Relaxed surfaces of Li7Hf14N18 (P-3)

Miller indices refer to the conventional cell with roughly a = 8.4 Å, c = 7.8 Å. A slab's termination, or an adsorbate's site, needn't be the most stable one. Unless it was free, the lattice is the bulk crystal's, which may come from another functional.

A (12-32) slab (56 Hf, 28 Li and 72 N atoms), relaxed in r2SCAN:
156
Lattice="11.4786 0 0 0.8589 18.5322 0 0 0 22.1245" pbc="T T F"
Li 3.9 5.01 7.286
Hf 11.412 11.608 7.536
Hf 7.788 17.532 7.548
N 3.874 2.952 7.61
N 5.747 5.856 7.636
N 11.871 9.32 7.618
N 3.82 14.658 7.647
N 1.336 16.388 7.57
Hf 11.353 0.047 7.718
Li 8.592 1.712 7.706
N 11.201 2.225 7.701
N 8.51 4.141 7.733
N 1.209 4.88 7.652
Hf 7.721 6.124 7.71
Hf 1.097 6.963 7.738
N 3.018 7.674 7.657
N 7.583 8.28 7.701
Hf 9.667 8.973 7.664
Li 6.929 10.236 7.651
N 9.381 10.992 7.696
N 11.123 13.709 7.734
N 8.493 15.524 7.724
Hf 3.551 16.637 7.735
N 5.671 17.292 7.655
N 10.215 17.989 7.735
Hf 4.488 0.986 7.787
N 6.536 1.081 7.79
Li 5.971 3.638 7.84
Hf 10.598 4.267 7.751
Hf 5.096 7.83 7.848
Hf 2.613 9.808 7.8
N 4.766 10.024 7.758
N 2.061 11.942 7.78
Li 9.07 13.377 7.773
Hf 1.811 14.153 7.82
Hf 10.581 15.868 7.764
Hf 1.871 2.908 7.915
Li 4.146 12.503 7.854
Li 5.931 15.161 7.878
N 0.787 7.156 9.733
Li 1.408 16.345 9.741
N 11.439 0.03 9.81
Hf 8.328 3.964 9.799
N 7.942 6.186 9.846
N 9.686 8.858 9.773
Hf 4.958 10.268 9.805
Hf 9.091 11.157 9.847
Hf 8.285 15.338 9.835
N 3.567 16.866 9.792
N 4.381 0.855 9.884
Hf 6.636 1.402 9.899
N 8.782 1.723 9.923
Li 4.083 2.93 9.86
N 10.573 4.452 9.904
Li 5.893 5.661 9.876
N 5.292 7.992 9.898
Hf 7.526 8.366 9.9
Hf 11.875 9.214 9.917
N 2.55 9.809 9.884
N 1.689 14.047 9.868
Li 3.95 14.599 9.902
N 10.526 15.847 9.854
Hf 10.94 2.25 9.973
N 1.75 2.643 9.977
N 6.245 3.475 10.019
Li 1.115 4.965 10.005
Hf 10.173 6.587 10.019
Li 2.948 7.671 9.964
N 7.067 10.584 9.97
Hf 2.283 12.029 10.028
N 8.854 13.276 9.99
Hf 5.684 17.191 9.968
Hf 10.206 18.078 9.997
Hf 2.13 0.356 10.076
N 4.351 12.283 10.073
Li 6.466 12.845 10.144
Hf 11.058 13.795 10.072
N 6.208 15.075 10.053
Hf 1.814 2.751 12.049
Li 9.815 8.793 11.98
N 2.193 0.463 12.148
Hf 6.075 3.56 12.128
N 10.073 6.563 12.072
Hf 5.223 7.843 12.052
N 7.427 8.363 12.135
N 0.452 9.356 12.051
Hf 2.519 9.609 12.097
Hf 6.108 15.052 12.105
Li 3.687 16.674 12.119
N 10.036 18.164 12.106
Hf 4.482 0.856 12.151
N 6.64 1.383 12.202
Hf 8.786 1.705 12.226
N 11.041 2.251 12.24
Hf 10.596 4.447 12.156
Li 0.852 7.039 12.223
N 9.214 11.054 12.154
N 2.252 11.829 12.24
Hf 4.406 12.424 12.207
Hf 8.755 13.273 12.225
N 10.989 13.646 12.227
Li 1.855 13.968 12.161
Li 10.388 15.977 12.248
N 5.707 17.186 12.22
Li 11.339 0.176 12.265
N 3.983 3.076 12.315
N 1.236 4.772 12.332
N 5.755 5.791 12.271
Hf 7.996 6.3 12.289
N 3.113 7.591 12.257
Hf 7.19 10.482 12.277
Hf 11.322 11.37 12.319
N 8.339 15.452 12.279
Hf 7.953 17.675 12.326
Li 3.394 5.294 12.384
N 6.595 12.78 12.351
N 4.015 14.483 12.391
Hf 2.073 0.198 14.209
Li 10.35 6.477 14.246
N 8.886 2.025 14.334
Hf 10.933 2.12 14.338
Hf 2.991 7.485 14.305
Li 0.656 9.135 14.271
N 2.741 9.697 14.344
Hf 2.189 11.83 14.325
Hf 11.185 13.808 14.276
Li 10.31 18 14.285
N 4.22 0.881 14.424
Li 6.83 1.394 14.418
Hf 4.069 3.059 14.407
N 6.066 3.649 14.39
Hf 1.251 5.002 14.39
Hf 5.699 5.77 14.36
N 7.788 6.115 14.401
N 5.157 7.929 14.39
Li 7.211 8.261 14.352
N 6.9 10.647 14.428
N 11.515 11.614 14.367
N 8.698 13.358 14.424
Hf 3.705 14.675 14.387
Hf 8.559 15.515 14.414
Hf 5.683 17.371 14.373
N 7.771 17.497 14.391
N 0.069 0.154 14.515
N 10.61 4.346 14.47
N 0.982 6.98 14.478
Li 9.352 11.402 14.473
N 4.409 12.318 14.506
Hf 6.614 12.666 14.461
N 1.784 13.964 14.468
N 10.534 15.783 14.489
N 3.593 16.758 14.473
Hf 8.493 4.107 14.577
N 3.466 5.25 14.555
Hf 4.868 10.03 14.589
Li 0.902 16.628 14.839

A (12-32) slab with CO added as an adsorbate (1 C, 56 Hf, 28 Li, 72 N and 1 O atoms), relaxed in r2SCAN with the first 78 atoms held:
158
Lattice="11.4786 0 0 0.8589 18.5322 0 0 0 22.1245" pbc="T T F"
Li 3.9 5.01 6.036
Hf 11.412 11.608 6.286
N 1.336 16.388 6.32
Hf 7.788 17.532 6.298
N 3.874 2.952 6.36
N 1.209 4.88 6.402
N 5.747 5.856 6.386
N 3.018 7.674 6.407
Hf 9.667 8.973 6.414
N 11.871 9.32 6.368
Li 6.929 10.236 6.401
N 9.381 10.992 6.446
N 3.82 14.658 6.397
N 5.671 17.292 6.405
Hf 11.353 0.047 6.468
Hf 4.488 0.986 6.537
N 6.536 1.081 6.54
Li 8.592 1.712 6.456
N 11.201 2.225 6.451
N 8.51 4.141 6.483
Hf 10.598 4.267 6.501
Hf 7.721 6.124 6.46
Hf 1.097 6.963 6.488
N 7.583 8.28 6.451
Hf 2.613 9.808 6.55
N 4.766 10.024 6.508
N 2.061 11.942 6.53
Li 9.07 13.377 6.523
N 11.123 13.709 6.484
N 8.493 15.524 6.474
Hf 10.581 15.868 6.514
Hf 3.551 16.637 6.485
N 10.215 17.989 6.485
Li 5.971 3.638 6.59
Hf 5.096 7.83 6.598
Li 4.146 12.503 6.604
Hf 1.811 14.153 6.57
Li 5.931 15.161 6.628
Hf 1.871 2.908 6.665
Hf 8.328 3.964 8.549
N 0.787 7.156 8.483
N 9.686 8.858 8.523
Li 1.408 16.345 8.491
N 3.567 16.866 8.542
N 11.439 0.03 8.56
N 4.381 0.855 8.634
Hf 6.636 1.402 8.649
Li 4.083 2.93 8.61
Li 5.893 5.661 8.626
N 7.942 6.186 8.596
N 5.292 7.992 8.648
Hf 7.526 8.366 8.65
N 2.55 9.809 8.634
Hf 4.958 10.268 8.555
Hf 9.091 11.157 8.597
N 1.689 14.047 8.618
Hf 8.285 15.338 8.585
N 10.526 15.847 8.604
N 8.782 1.723 8.673
Hf 10.94 2.25 8.723
N 1.75 2.643 8.727
N 10.573 4.452 8.654
Li 2.948 7.671 8.714
Hf 11.875 9.214 8.667
N 7.067 10.584 8.72
N 8.854 13.276 8.74
Li 3.95 14.599 8.652
Hf 5.684 17.191 8.718
Hf 10.206 18.078 8.747
Hf 2.13 0.356 8.826
N 6.245 3.475 8.769
Li 1.115 4.965 8.755
Hf 10.173 6.587 8.769
Hf 2.283 12.029 8.778
N 4.351 12.283 8.823
Hf 11.058 13.795 8.822
N 6.208 15.075 8.803
Li 6.466 12.845 8.894
Li 9.808 8.795 10.722
Hf 1.805 2.765 10.799
N 10.071 6.569 10.819
Hf 5.222 7.852 10.811
N 0.453 9.351 10.792
N 2.199 0.497 10.885
Hf 4.485 0.864 10.91
N 6.636 1.383 10.946
Hf 6.066 3.568 10.878
Hf 10.597 4.453 10.91
N 7.427 8.366 10.878
Hf 2.517 9.61 10.858
N 9.222 11.055 10.868
Li 1.826 13.953 10.927
Hf 6.122 15.036 10.944
Li 3.669 16.664 10.856
N 10.045 18.169 10.855
Li 11.314 0.176 11.032
Hf 8.785 1.706 10.98
N 11.038 2.258 10.989
N 5.755 5.797 11.023
Hf 7.995 6.316 11.05
Li 0.853 7.047 10.98
N 3.112 7.593 11.006
N 2.252 11.826 10.997
Hf 4.419 12.429 10.956
Hf 8.75 13.284 10.981
N 11.001 13.636 10.962
N 8.332 15.462 10.999
N 5.716 17.197 10.973
N 3.985 3.078 11.071
N 1.234 4.785 11.08
Li 3.394 5.313 11.139
Hf 7.189 10.509 11.06
Hf 11.318 11.357 11.081
N 6.592 12.763 11.091
N 3.993 14.48 11.1
Li 10.364 15.972 11.063
Hf 7.966 17.67 11.088
Hf 2.069 0.217 12.944
Li 10.361 6.491 13.001
Li 0.655 9.17 13.036
Hf 11.128 13.815 13.037
N 8.878 2.041 13.078
Hf 10.931 2.128 13.091
N 6.066 3.662 13.123
Hf 1.257 5.014 13.142
Hf 5.691 5.783 13.115
N 7.786 6.123 13.145
Hf 2.99 7.511 13.058
N 5.158 7.928 13.124
Li 7.21 8.288 13.1
N 2.746 9.684 13.074
N 11.524 11.55 13.098
Hf 2.175 11.853 13.093
N 8.851 13.3 13.069
Hf 3.711 14.725 13.087
N 3.505 16.789 13.094
Hf 5.672 17.314 13.09
N 7.781 17.538 13.127
Li 10.271 17.962 13.071
N 4.176 0.917 13.194
Li 6.841 1.354 13.178
Hf 4.068 3.065 13.163
N 10.605 4.361 13.217
N 0.98 6.989 13.228
N 6.915 10.643 13.164
Li 9.323 11.355 13.192
N 4.407 12.226 13.206
Hf 8.45 15.481 13.236
N 0.058 0.174 13.273
Hf 8.498 4.115 13.325
N 3.465 5.258 13.314
Hf 6.615 12.801 13.266
N 1.77 13.925 13.281
N 10.489 15.762 13.27
Hf 4.903 10.07 13.354
C 6.011 15.024 13.359
Li 0.889 16.622 13.578
O 6.879 14.563 14.466
